Relaxed structures: amorphous SiO2/HfO2 with an oxide layer of 50% Ac and 50% Ce

Each slab has the added oxide between SiO2 below and HfO2 above. Learned potentials melted, quenched and relaxed it. DFT then relaxed only its middle, for up to 12 steps.

A slab (Ac4Ce4Hf24O110Si24), relaxed in r2SCAN:
166
Lattice="10.5 0 0 0 10.5 0 0 0 29" pbc="T T F"
O 9.397 2.346 5.056
O 0.727 4.237 5.09
O 8.346 4.826 5.063
O 1.41 1.772 5.526
Si 9.644 3.925 5.458
O 10.32 10.194 5.547
O 3.377 3.662 5.734
O 6.551 6.678 5.67
Si 10.37 1.303 5.842
Si 1.814 3.294 5.936
O 2.364 9.515 6.051
Si 7.235 5.285 6.18
O 6.019 4.172 6.325
O 4.699 8.564 6.275
Si 0.819 9.331 6.502
O 4.219 6.012 6.595
Si 4.443 4.417 6.718
Si 5.361 7.169 6.662
O 0.429 7.787 6.83
O 9.6 4.135 7.045
Si 3.451 9.07 7.179
O 9.992 1.498 7.424
O 1.483 3.366 7.534
O 7.773 5.666 7.689
O 2.749 7.837 8.017
O 0.869 9.965 8.002
O 5.684 1.893 8.176
O 4.112 3.984 8.242
Si 0.24 4.218 8.164
Si 1.226 7.245 8.179
O 5.928 7.349 8.19
O 4.053 10.207 8.182
O 0.948 5.666 8.275
Si 10.428 0.563 8.677
Si 7.065 6.494 8.896
Si 5.113 0.593 9.009
O 9.021 10.268 9.034
Si 4.89 2.924 9.197
O 9.989 3.952 9.556
O 0.704 7.761 9.64
O 6.44 0.004 9.797
O 8.162 2.064 9.81
O 8.044 7.405 9.778
O 4.124 1.582 9.942
O 6.221 5.568 9.879
O 0.564 1.112 10.039
Si 8 0.457 10.073
O 5.596 3.43 10.536
Si 8.987 3.23 10.586
Si 0.611 7.516 11.238
Si 6.428 4.836 11.318
O 7.893 4.008 11.437
Si 8.017 7.491 11.419
O 8.906 0.335 11.511
Si 10.38 1.136 11.527
O 1.241 6.075 11.643
O 9.975 2.674 11.755
O 9.582 7.568 11.795
O 7.189 8.767 11.944
O 7.314 6.184 12.043
O 1.365 8.737 12.002
Ac 4.461 2.258 12.637
O 5.514 4.571 12.648
O 0.911 0.691 12.658
O 5.621 0.126 12.834
O 4.843 7.953 13.076
Si 6 9.073 13.095
Si 1.407 5.475 13.176
O 2.447 4.223 13.304
Si 1.159 9.669 13.319
O 10.462 5.095 13.811
Ac 8.09 4.627 14.133
O 2.064 6.691 14.066
Ce 4.309 6.145 14.218
O 10.337 9.368 14.179
O 2.554 9.782 14.159
Ce 8.357 0.501 14.349
O 6.541 2.327 14.435
O 6.831 8.989 14.541
O 9.382 2.264 14.599
O 6.374 6.179 14.636
O 3.3 1.763 14.785
Si 2.962 0.271 15.426
Ac 1.137 3.089 15.441
O 4.553 4.18 15.791
O 8.462 6.568 15.934
Ac 0.224 7.372 15.877
Hf 6.669 7.561 16.089
Ce 5.444 2.316 16.192
O 4.689 7.018 16.232
O 4.373 10.499 16.201
O 8.112 0.159 16.256
O 1.571 0.395 16.262
O 1.045 5.195 16.387
O 6.665 3.777 17.694
O 6.462 9.024 17.812
O 2.734 3.816 17.939
Ce 4.546 5.26 17.883
O 10.017 9.105 17.887
O 6.28 1.159 18.014
O 9.869 3.859 18.004
O 6.652 6.439 17.971
O 9.971 1.133 18.126
O 2.704 6.464 18.128
O 2.894 9.152 18.08
O 3.053 1.183 18.206
O 9.938 6.415 18.203
Hf 1.232 10.428 18.343
Hf 8.289 10.358 18.272
Hf 1.133 5.09 18.43
Hf 8.244 5.088 18.424
Hf 4.624 10.277 18.359
O 4.737 3.631 19.548
Hf 6.423 2.509 19.588
Hf 9.922 2.509 19.601
Hf 2.947 2.568 19.613
Hf 6.447 7.74 19.592
Hf 2.903 7.786 19.628
Hf 9.966 7.819 19.643
O 8.19 8.9 19.732
O 1.154 8.948 19.844
O 4.742 8.889 19.813
O 1.138 3.638 19.895
O 8.134 3.676 19.866
O 4.716 6.402 19.95
O 1.196 1.134 20.032
O 8.135 1.116 19.957
O 4.753 1.103 20.073
O 1.159 6.41 20.114
O 8.145 6.351 20.068
O 2.932 2.273 21.714
O 6.432 2.275 21.715
O 9.925 2.277 21.716
O 2.931 7.525 21.726
O 6.432 7.527 21.727
O 9.924 7.528 21.728
O 2.934 5 21.918
O 6.435 5 21.919
O 9.934 5.002 21.922
O 2.933 10.246 21.911
O 6.434 10.247 21.914
O 9.932 10.248 21.914
Hf 1.183 0.862 22.197
Hf 4.685 0.861 22.197
Hf 8.182 0.865 22.2
Hf 1.183 6.114 22.211
Hf 4.685 6.113 22.211
Hf 8.183 6.117 22.214
Hf 2.934 3.524 23.3
Hf 6.434 3.524 23.302
Hf 9.933 3.526 23.303
Hf 2.933 8.78 23.306
Hf 6.433 8.779 23.309
Hf 9.932 8.781 23.31
O 1.182 2.231 23.668
O 4.683 2.231 23.669
O 8.181 2.232 23.674
O 1.187 4.672 23.734
O 4.684 4.671 23.733
O 8.185 4.673 23.735
O 1.18 7.485 23.681
O 4.682 7.484 23.683
O 8.18 7.485 23.689
O 1.184 9.927 23.728
O 4.682 9.927 23.729
O 8.183 9.928 23.731

A slab (Ac4Ce4Hf24O110Si24), relaxed in r2SCAN:
166
Lattice="10.5 0 0 0 10.5 0 0 0 30" pbc="T T F"
O 9.19 0.723 5.317
O 6.332 1.3 5.296
O 3.861 0.31 5.46
O 1.359 10.039 5.543
O 3.289 8.157 5.723
O 3.444 5.372 5.876
Si 7.74 1.018 6.071
Si 2.856 9.693 6.106
Si 10.483 0.13 6.188
Si 4.929 1.329 6.15
O 4.402 2.863 6.23
Si 3.821 6.833 6.502
O 5.456 6.79 6.52
Si 3.469 4.04 6.826
O 7.414 4.981 6.789
O 1.947 3.514 6.875
O 8.003 7.577 6.886
O 7.447 10.14 6.853
O 9.841 3.925 7.024
O 0.426 1.409 7.058
O 7.867 2.301 7.057
O 9.927 9.384 7.062
Si 6.879 6.454 7.214
Si 0.567 2.962 7.45
Si 8.284 3.799 7.485
Si 8.409 9.022 7.491
O 5.157 0.792 7.684
O 3.045 9.826 7.736
O 3.082 6.84 7.981
O 3.98 4.497 8.331
O 5.314 8.679 8.504
Si 4.472 10.071 8.509
O 6.716 6.516 8.834
O 0.556 2.949 9.068
O 8.104 3.951 9.077
O 8.279 9.181 9.083
Si 3.476 5.799 9.189
Si 5.788 7.58 9.603
O 9.194 1.126 9.839
O 4.401 0.069 10.038
O 4.527 6.694 10.042
Si 9.026 10.065 10.267
Si 10.238 2.315 10.355
O 2.677 5.151 10.452
O 10.466 9.472 10.649
Ce 7.222 4.175 10.977
O 6.555 7.876 10.967
O 4.868 3.49 11.127
O 9.357 3.515 11.094
O 0.705 1.801 11.496
O 7.968 9.983 11.524
O 2.319 8.472 11.597
Si 3.644 4.459 11.711
Ce 5.156 1.108 11.783
Si 0.741 8.787 11.929
Si 7.003 8.855 12.192
O 10.47 7.419 12.272
O 7.12 2.387 12.376
Ac 0.175 5.082 12.514
O 7.894 5.484 12.519
O 4.414 5.671 12.484
O 2.521 3.72 12.565
O 5.613 9.512 12.669
Ce 3.788 7.726 12.949
O 3.962 1.078 13.264
O 0.756 9.725 13.279
O 7.662 7.98 13.37
Ac 1.667 1.587 13.625
O 2.004 6.309 13.809
Si 7.696 2.302 13.909
Si 7.888 6.43 13.887
O 9.122 3.073 14.121
O 7.842 0.721 14.287
O 9.327 6.236 14.573
O 3.388 8.553 14.738
O 1.018 4.107 14.835
O 6.593 3.001 14.895
O 6.637 6.058 14.869
Si 2.196 5.236 15.013
O 3.678 4.615 15.119
Ac 0.475 8.084 15.159
Si 8.02 0.281 15.876
Ce 5.576 4.531 15.921
O 0.72 1.601 15.991
Hf 10.01 3.193 15.965
O 9.294 9.751 16.12
O 1.861 6.138 16.332
O 6.646 10.283 16.478
O 3.493 1.628 16.568
O 8.708 1.621 16.564
Ac 4.326 9.879 16.653
O 1.494 9.381 17.149
Hf 0.007 0.41 17.434
O 9.459 4.237 17.489
O 1.976 3.625 17.708
Si 2.747 2.207 17.869
O 4.496 4.744 17.877
Hf 2.434 5.535 18.181
O 1.707 1.153 18.592
O 0.854 6.861 18.83
O 3.466 7.262 18.755
O 9.898 1.797 18.854
O 3.627 9.863 19.025
O 3.94 2.294 19.059
O 7.053 2.398 19.062
O 7.165 4.923 19.07
Hf 1.894 8.834 19.142
O 10.253 9.387 19.055
Hf 8.78 3.569 19.226
O 7.807 7.877 19.177
Hf 5.484 3.713 19.465
Si 8.937 8.825 19.867
O 2.31 5.224 20.247
O 9.306 5.176 20.436
Hf 3.608 0.811 20.524
Hf 7.284 6.425 20.482
O 8.445 10.205 20.518
Hf 0.453 1.303 20.592
O 5.337 5.311 20.642
O 5.46 0.103 20.722
Hf 7.072 1.129 20.703
Hf 0.543 6.176 20.676
Hf 3.959 6.752 20.671
O 1.777 10.252 20.738
O 2.015 2.363 21.081
O 9.083 2.456 21.091
O 2.075 7.707 21.076
O 5.677 7.716 21.08
O 9.35 7.753 21.064
O 5.593 2.651 21.163
O 0.338 1.313 22.74
O 3.834 1.313 22.742
O 7.337 1.313 22.741
O 0.338 6.564 22.744
O 3.835 6.563 22.745
O 7.334 6.565 22.745
O 0.335 3.834 22.933
O 3.836 3.835 22.938
O 7.336 3.835 22.936
O 0.335 9.084 22.936
O 3.839 9.087 22.934
O 7.335 9.085 22.939
Hf 2.085 2.717 23.226
Hf 5.585 2.718 23.226
Hf 9.086 2.717 23.225
Hf 2.087 7.967 23.229
Hf 5.584 7.966 23.231
Hf 9.086 7.967 23.23
Hf 0.336 0.052 24.322
Hf 3.837 0.052 24.323
Hf 7.336 0.05 24.324
Hf 0.336 5.3 24.323
Hf 3.835 5.301 24.327
Hf 7.336 5.301 24.325
O 2.084 1.341 24.698
O 5.587 1.335 24.693
O 9.085 1.337 24.694
O 2.086 6.591 24.701
O 5.583 6.586 24.701
O 9.086 6.588 24.699
O 2.083 4.149 24.752
O 5.587 4.146 24.755
O 9.086 4.147 24.753
O 2.087 9.401 24.751
O 5.585 9.395 24.76
O 9.086 9.397 24.756

A slab (Ac4Ce4Hf24O110Si24), relaxed in r2SCAN:
166
Lattice="10.5 0 0 0 10.5 0 0 0 30" pbc="T T F"
O 3.067 4.83 5.369
O 4.667 7.1 5.438
O 5.625 4.54 5.489
O 2.52 8.545 5.564
O 5.421 1.825 5.75
O 1.335 2.779 5.779
O 0.708 10.421 5.822
Si 4.436 5.567 5.883
O 0.04 7.7 5.899
O 4.965 9.688 5.882
O 9.241 5.176 6.01
O 7.597 3.036 6.248
Si 4.02 8.399 6.174
O 3.071 0.876 6.27
Si 1.106 8.886 6.282
Si 1.522 1.25 6.385
Si 5.995 3.208 6.354
Si 2.011 4.146 6.411
Si 4.64 0.647 6.516
Si 10.241 6.297 6.677
O 1.077 5.396 6.865
Si 8.636 4.002 6.979
O 4.352 5.691 7.504
O 9.753 3.099 7.72
O 2.792 3.655 7.764
O 3.855 8.33 7.803
O 1.115 1.322 7.93
O 5.402 3.393 7.878
O 1.316 8.785 7.909
O 5.012 0.699 8.1
O 7.817 4.798 8.135
O 9.558 6.74 8.097
Si 4.153 4.334 8.363
Si 10.461 2.067 8.738
Si 2.661 8.774 8.826
Si 8.626 5.834 9.065
O 9.536 0.822 9.339
O 7.492 6.957 9.39
Si 4.951 10.493 9.543
O 6.129 9.352 9.646
O 3.362 10.041 9.605
O 4.023 4.478 9.953
O 0.413 2.859 10.074
O 2.453 7.736 10.08
O 4.967 7.174 10.157
Si 6.432 7.83 10.184
O 9.373 5.163 10.267
Si 9.233 0.224 10.832
O 5.257 0.992 10.818
O 8.965 9.123 11.043
Si 3.706 7.517 11.101
O 1.755 4.67 11.295
O 7.931 1.047 11.353
Si 3.366 4.672 11.434
Si 0.631 3.55 11.517
O 6.943 7.718 11.724
O 0.023 0.487 11.766
O 7.167 4.905 11.799
Si 8.734 5.162 11.774
Si 6.461 0.892 11.989
O 3.615 6.187 12.026
O 3.976 8.757 12.104
O 9.181 6.655 12.335
Si 8.422 8.166 12.279
O 9.816 4.068 12.368
O 4.052 3.755 12.544
O 1.309 2.515 12.581
O 6.286 9.9 12.604
Si 0.523 1.167 13.144
O 6.153 1.928 13.172
Si 5.077 9.019 13.31
Ce 3.786 1.545 13.481
Ce 5.848 5.402 13.617
O 8.578 8.636 13.788
O 1.77 0.447 13.879
O 5.517 7.643 14.017
O 9.856 1.358 14.218
O 7.625 4.884 14.292
O 4.524 10.109 14.371
Ac 9.468 6.573 15.015
O 4.136 2.482 15.143
Ac 7.954 2.61 15.36
O 5.276 4.891 15.883
O 1.568 8.771 15.903
Ce 0.553 10.454 16.037
O 9.623 4.409 16.131
O 7.441 6.841 16.228
O 2.139 4.614 16.354
Ac 6.682 9.269 16.367
Hf 3.815 3.656 16.721
O 9.087 9.982 16.817
O 9.728 1.902 16.909
O 6.448 1.392 16.951
O 1.993 1.996 17.012
Hf 0.519 3.507 17.176
O 10.373 7.169 17.206
O 4.852 7.742 17.249
Hf 5.994 6.152 17.497
Ac 2.409 7.01 17.472
O 4.221 5.152 18.297
O 4.14 2.579 18.414
O 7.361 4.85 18.445
O 0.72 10.403 18.516
Hf 9.172 0.816 18.579
O 0.661 5.016 18.565
Ce 9.145 6.364 18.602
O 4.059 0.05 18.725
O 7.289 7.514 18.655
O 7.328 10.182 18.721
Hf 2.38 1.324 18.945
Hf 5.877 1.291 18.921
O 0.287 2.451 19.112
O 7.868 2.201 19.275
O 2.272 8.18 19.668
Hf 4.119 4.128 20.136
O 9.435 8.01 20.118
Hf 7.365 3.925 20.239
Hf 7.293 8.854 20.224
Hf 0.563 9.24 20.232
O 2.488 2.79 20.308
O 5.671 2.753 20.344
Hf 0.787 4.02 20.302
Hf 4.006 9.194 20.252
O 5.513 7.99 20.354
O 9.451 0.094 20.567
O 9.29 4.899 20.587
O 5.801 0.005 20.691
O 2.249 0.064 20.708
O 5.803 5.219 20.717
O 2.378 5.266 20.703
O 0.558 4.095 22.335
O 4.055 4.093 22.337
O 7.555 4.094 22.335
O 0.557 9.345 22.333
O 4.055 9.343 22.334
O 7.557 9.344 22.332
O 0.558 1.372 22.528
O 4.057 1.371 22.529
O 7.556 1.371 22.527
O 0.557 6.622 22.529
O 4.057 6.62 22.532
O 7.558 6.62 22.527
Hf 2.306 0.258 22.818
Hf 5.806 0.258 22.817
Hf 9.307 0.259 22.817
Hf 2.306 5.507 22.82
Hf 5.806 5.507 22.82
Hf 9.307 5.508 22.819
Hf 0.558 2.843 23.918
Hf 4.057 2.843 23.919
Hf 7.557 2.843 23.918
Hf 0.557 8.095 23.918
Hf 4.058 8.093 23.919
Hf 7.557 8.094 23.916
O 2.308 1.696 24.343
O 5.807 1.698 24.342
O 9.306 1.696 24.341
O 2.304 4.138 24.295
O 5.806 4.139 24.294
O 9.306 4.137 24.291
O 2.307 6.947 24.344
O 5.808 6.949 24.342
O 9.307 6.947 24.343
O 2.305 9.389 24.292
O 5.808 9.389 24.291
O 9.305 9.388 24.289

A slab (Ac4Ce4Hf24O110Si24), relaxed in r2SCAN:
166
Lattice="10.5 0 0 0 10.5 0 0 0 30" pbc="T T F"
O 4.816 9.271 5.368
O 5.303 1.534 5.494
O 2.946 6.941 5.591
O 7.318 10.379 5.579
O 1.127 8.597 5.682
O 5.71 4.229 5.795
Si 5.718 0.02 5.941
O 1.994 0.681 6.011
O 5.503 6.865 6.076
Si 4.252 7.87 6.083
O 0.053 6.23 6.158
O 3.381 3.003 6.342
O 7.854 5.862 6.293
Si 1.434 7.113 6.277
O 9.991 10.393 6.285
Si 5.011 2.874 6.376
O 0.699 2.908 6.451
Si 1.025 9.971 6.51
Si 8.499 0.38 6.591
O 8.59 2.023 6.569
Si 6.28 5.552 6.582
Si 2.096 2.129 6.767
Si 9.253 5.872 7.126
Si 9.8 2.844 7.298
O 5.594 0.103 7.564
O 3.852 8.416 7.55
O 9.397 4.352 7.665
O 5.571 2.79 7.921
O 1.685 7.072 7.896
O 1.512 9.627 8.04
O 8.112 10.235 8.034
O 6.005 5.307 8.183
O 2.183 1.842 8.372
O 9.069 6.907 8.389
Si 2.499 8.381 8.432
O 10.091 1.973 8.635
Si 6.66 10.375 8.746
Si 5.738 3.947 9.059
Si 1.032 1.826 9.5
O 6.241 8.976 9.462
O 4.216 4.203 9.667
O 6.701 0.919 9.994
Si 9.082 7.235 9.965
O 2.801 8.293 10.012
O 9.541 8.78 10.144
O 0.754 0.47 10.276
O 6.636 3.462 10.286
O 1.826 2.888 10.517
O 7.529 6.943 10.473
O 4.393 1.891 10.705
Si 3.422 3.228 10.743
O 10.073 6.302 10.846
Si 6.317 8.046 10.774
Si 6.01 1.993 10.97
O 4.92 7.167 11.008
Si 10.338 9.89 11.043
Si 3.406 7.777 11.463
O 9.203 0.196 11.852
O 0.83 9.171 12.059
O 3.71 3.958 12.162
O 2.545 6.607 12.193
O 6.639 8.643 12.187
Ac 6.21 5.017 12.419
Si 10.077 5.909 12.434
O 6.261 2.361 12.499
O 3.439 8.891 12.649
O 8.564 5.364 12.771
O 0.607 4.776 12.985
Si 8.994 0.621 13.408
O 10.276 7.178 13.45
O 7.485 0.245 13.787
O 9.542 2.04 13.798
Ce 2.708 4.998 13.825
Ce 1.578 8.517 13.891
Ac 7.99 8.252 14.045
O 4.856 5.771 14.178
O 9.845 10.018 14.368
Ac 5.685 1.393 14.846
Ac 9.403 4.06 14.859
O 3.414 2.747 14.951
O 2.604 6.839 15.058
O 7.905 6.2 15.38
O 7.201 3.083 15.513
O 1.368 1.207 15.717
O 6.014 9.215 15.794
Si 2.228 2.53 16.017
O 1.288 3.913 15.978
Ce 4.598 6.762 16.211
O 1.026 9.076 16.237
Hf 10.186 0.312 16.287
O 7.92 0.576 16.54
O 4.498 4.831 16.705
O 8.352 8.56 16.75
Si 7.161 9.668 16.854
O 9.768 2.211 17.141
Hf 8.275 6.533 17.238
Hf 7.706 2.736 17.43
O 8.768 4.499 17.417
O 5.686 1.826 17.626
O 2.716 2.465 17.617
O 6.369 6.459 17.834
O 10.223 6.422 18.045
O 3.087 7.465 17.999
Ce 0.556 4.062 18.249
Hf 1.573 8.868 18.151
O 10.255 10.127 18.239
Hf 4.358 3.646 18.335
O 6.491 9.801 18.337
O 2.801 10.334 18.359
O 2.652 4.847 18.568
O 6.373 3.873 18.746
O 8.009 1.818 19.325
Hf 6.02 1.204 19.557
O 0.729 2.252 19.561
O 7.983 7.379 19.595
Hf 2.49 1.173 19.716
Hf 9.713 0.763 19.812
O 4.275 2.182 19.846
Hf 6.486 5.616 19.762
Hf 2.985 6.411 19.774
O 1.256 7.704 19.9
Hf 9.967 6.685 20.029
O 4.986 7.324 19.975
Hf 6.42 8.668 19.984
O 4.552 4.891 20.231
O 0.879 5.147 20.283
O 8.318 5.044 20.382
O 8.117 10.001 20.417
O 4.988 10.137 20.356
O 1.083 10.345 20.405
O 2.889 0.966 21.973
O 6.385 0.962 21.974
O 9.889 0.961 21.979
O 2.891 6.216 21.98
O 6.386 6.212 21.983
O 9.886 6.212 21.983
O 2.883 3.689 22.175
O 6.385 3.688 22.174
O 9.889 3.685 22.174
O 2.885 8.94 22.178
O 6.387 8.935 22.173
O 9.886 8.936 22.17
Hf 1.136 4.8 22.468
Hf 4.635 4.802 22.468
Hf 8.138 4.802 22.465
Hf 4.638 10.05 22.461
Hf 1.135 10.052 22.46
Hf 8.136 10.051 22.46
Hf 2.886 2.213 23.56
Hf 6.384 2.215 23.558
Hf 9.887 2.215 23.561
Hf 2.886 7.466 23.565
Hf 6.387 7.464 23.565
Hf 9.887 7.468 23.562
O 1.144 0.92 23.933
O 4.638 0.92 23.932
O 8.129 0.923 23.93
O 1.143 6.172 23.937
O 4.637 6.169 23.942
O 8.138 6.172 23.938
O 1.134 3.36 23.993
O 4.632 3.36 23.989
O 8.138 3.362 23.985
O 1.132 8.613 23.987
O 4.638 8.609 23.986
O 8.137 8.613 23.986

A slab (Ac4Ce4Hf24O110Si24), relaxed in r2SCAN:
166
Lattice="10.5 0 0 0 10.5 0 0 0 30" pbc="T T F"
O 3.835 1.949 5.373
O 5.42 7.312 5.372
O 7.179 9.641 5.533
O 4.566 9.791 5.455
O 4.214 4.76 5.62
O 2.009 0.063 5.806
O 2.869 7.014 5.911
O 0.617 8.298 5.864
Si 5.799 8.831 5.938
O 9.753 10.49 5.865
Si 3.579 0.453 6.016
O 0.619 5.64 5.999
Si 4.319 6.324 6.115
O 7.817 1.751 6.222
Si 3.627 3.347 6.219
Si 8.202 0.136 6.345
O 2.006 3.444 6.397
Si 0.658 9.84 6.361
O 9.778 3.491 6.507
Si 1.352 7.005 6.459
Si 0.667 4.243 6.829
Si 8.435 2.931 7.207
O 5.976 8.555 7.531
O 3.978 0.544 7.594
O 4.425 3.103 7.615
O 7.401 4.099 7.73
O 4.625 6.351 7.718
O 8.092 10.269 7.94
O 0.725 9.852 7.97
O 1.272 7.04 8.093
O 0.771 4.534 8.428
Si 4.677 1.736 8.453
Si 5.634 7.336 8.544
O 8.822 2.155 8.574
O 6.238 1.427 8.777
Si 7.788 0.97 8.988
O 6.863 6.361 8.994
Si 7.205 4.814 9.179
Si 1.029 5.949 9.255
Si 0.892 9.935 9.58
O 3.873 1.695 9.847
O 4.999 7.844 9.895
O 8.545 4.456 10.031
O 10.148 6.552 9.956
O 9.978 9.209 9.997
O 6.024 4.175 10.152
O 2.136 9.184 10.168
O 7.841 0.252 10.441
O 0.737 0.888 10.427
O 2.135 5.866 10.381
Si 8.833 9.622 11.021
Si 4.01 1.728 11.435
Si 9.676 7.022 11.4
Ac 3.31 7.667 11.413
Si 8.949 4.061 11.545
O 8.418 8.116 11.541
O 9.906 2.76 11.614
Si 6.077 3.674 11.687
O 5.561 2.155 11.824
Si 0.116 1.311 11.873
O 3.095 2.988 11.975
O 9.532 0.009 12.242
O 3.759 0.354 12.227
O 9.453 5.524 12.17
O 7.559 3.757 12.324
O 0.283 7.599 12.481
O 5.12 4.533 12.719
Si 3.585 4.044 13.096
O 2.675 5.349 13.166
O 0.902 1.218 13.278
O 5.344 8.716 13.789
Ce 0.696 5.794 13.936
O 2.181 9.02 13.902
O 10.003 3.929 14.097
Ce 0.125 9.518 14.178
Ce 3.86 10.195 14.271
O 3.764 3.254 14.498
O 7.731 2.522 15.01
O 7.838 8.852 15.123
Si 8.792 3.772 15.171
O 7.766 5.033 15.241
Si 6.236 8.571 15.155
Ce 5.783 3.723 15.491
O 0.153 7.429 15.501
O 1.5 5.156 15.75
O 10.309 0.253 15.788
Ac 1.369 2.451 15.827
O 5.955 7.12 15.843
O 3.101 0.527 16.14
O 5.633 9.82 16.085
O 9.628 3.537 16.532
O 3.177 7.651 16.48
Ac 7.991 0.582 16.628
O 5.588 1.941 16.648
O 4.818 4.882 16.941
Ac 8.402 6.928 16.851
Hf 1.504 6.752 17.033
Hf 4.725 7.03 17.517
Hf 4.46 0.553 17.647
O 0.75 2.413 18.174
O 0.036 5.771 18.233
O 6.458 7.918 18.157
O 3.411 2.192 18.344
O 7.927 5.072 18.27
O 2.696 5.647 18.381
O 1.158 8.303 18.429
O 8.653 9.109 18.412
O 8.45 2.102 18.458
Hf 9.664 3.792 18.609
O 4.172 9.189 18.562
Hf 4.145 4.128 18.832
O 6.231 0.416 18.86
O 5.172 5.927 19.305
O 5.853 3.444 19.645
Hf 6.922 9.068 19.669
Hf 2.566 9.056 19.785
O 0.825 0.082 19.929
Hf 1.784 2.024 19.854
Hf 7.191 1.962 19.936
Hf 6.987 5.405 19.942
Hf 10.025 9.028 19.884
Hf 1.315 5.792 20.049
O 0.504 3.893 20.151
O 3.25 0.433 20.386
O 8.293 3.746 20.437
O 3.015 3.76 20.433
O 7.85 7.297 20.372
O 8.299 0.079 20.456
O 2.968 7.212 20.48
O 0.115 7.276 20.591
O 1.793 2.001 22.065
O 7.038 2.017 22.064
O 1.797 5.504 22.067
O 7.042 5.507 22.064
O 1.79 9.01 22.06
O 7.04 9.005 22.057
O 4.317 2.011 22.264
O 9.567 2.011 22.259
O 4.32 5.508 22.26
O 9.572 5.505 22.253
O 4.317 9.01 22.252
O 9.564 9.006 22.263
Hf 3.202 0.259 22.546
Hf 8.454 0.259 22.546
Hf 8.451 3.759 22.549
Hf 3.204 7.259 22.544
Hf 8.453 7.254 22.545
Hf 3.204 3.759 22.551
Hf 0.538 2.006 23.648
Hf 5.788 2.01 23.65
Hf 0.537 5.505 23.647
Hf 5.789 5.51 23.649
Hf 0.54 9.006 23.645
Hf 5.788 9.008 23.64
O 1.831 0.254 24.019
O 7.08 0.261 24.012
O 1.831 3.754 24.021
O 7.082 3.762 24.024
O 1.831 7.261 24.014
O 7.082 7.259 24.017
O 4.641 0.257 24.071
O 9.891 0.26 24.073
O 4.64 3.762 24.081
O 9.89 3.759 24.075
O 4.641 7.263 24.071
O 9.891 7.252 24.073
